Relaxed surfaces of CoMnAl2 (P4/mmm)

Miller indices refer to the conventional cell with roughly a = 2.9 Å, c = 5.9 Å. A slab's termination, or an adsorbate's site, needn't be the most stable one. Unless it was free, the lattice is the bulk crystal's, which may come from another functional.

A (001) slab (6 Al, 3 Co and 3 Mn atoms, net moment 8.5 μB), relaxed in r2SCAN with the first 6 atoms held:
12
Lattice="2.8009 0 0 0 2.8009 0 0 0 31.5112" pbc="T T F"
Mn 0 0 11.73
Al 1.4 1.4 13.46
Co 0 0 14.891
Al 1.4 1.4 16.321
Mn 0 0 18.051
Al 1.4 1.4 19.781
Al 1.4 1.4 7.174
Co 0 0 8.468
Al 1.4 1.4 9.972
Co 0 0 21.21
Al 1.4 1.4 22.634
Mn 0 0 24.392

A (103) slab (28 Al, 14 Co and 14 Mn atoms, net moment 39 μB), relaxed in r2SCAN:
56
Lattice="2.8009 0 0 0 21.0287 0 0 0 26.0657" pbc="T T F"
Mn 0 2.034 7.149
Al 1.4 4.254 7.724
Al 1.4 14.882 7.688
Co 0 16.731 8.036
Al 1.4 8.065 8.137
Al 1.4 18.666 8.086
Co 0 6.146 8.182
Mn 0 10.21 8.778
Mn 0 20.775 8.822
Al 1.4 12.401 9.276
Al 1.4 1.922 9.443
Co 0 14.359 9.581
Co 0 3.858 9.775
Al 1.4 16.372 9.941
Al 1.4 5.827 10.063
Mn 0 18.53 10.436
Mn 0 7.993 10.558
Al 1.4 10.171 11.059
Al 1.4 20.669 11.069
Co 0 12.145 11.311
Co 0 1.599 11.419
Al 1.4 14.104 11.577
Al 1.4 3.563 11.737
Mn 0 16.249 12.125
Mn 0 5.705 12.264
Al 1.4 18.385 12.671
Al 1.4 7.848 12.774
Co 0 9.837 13.033
Co 0 20.351 13.033
Al 1.4 11.826 13.292
Al 1.4 1.289 13.395
Mn 0 13.969 13.801
Mn 0 3.425 13.94
Al 1.4 16.111 14.328
Al 1.4 5.57 14.488
Co 0 18.075 14.646
Co 0 7.529 14.755
Al 1.4 9.503 15.007
Al 1.4 20.033 14.997
Mn 0 11.681 15.507
Mn 0 1.144 15.63
Al 1.4 13.847 16.003
Al 1.4 3.302 16.125
Co 0 15.816 16.29
Co 0 5.315 16.484
Al 1.4 17.752 16.622
Al 1.4 7.273 16.789
Mn 0 19.928 17.244
Mn 0 9.464 17.288
Al 1.4 11.609 17.928
Co 0 13.528 17.883
Al 1.4 1.008 17.98
Co 0 2.943 18.03
Al 1.4 15.42 18.342
Al 1.4 4.792 18.378
Mn 0 17.64 18.916
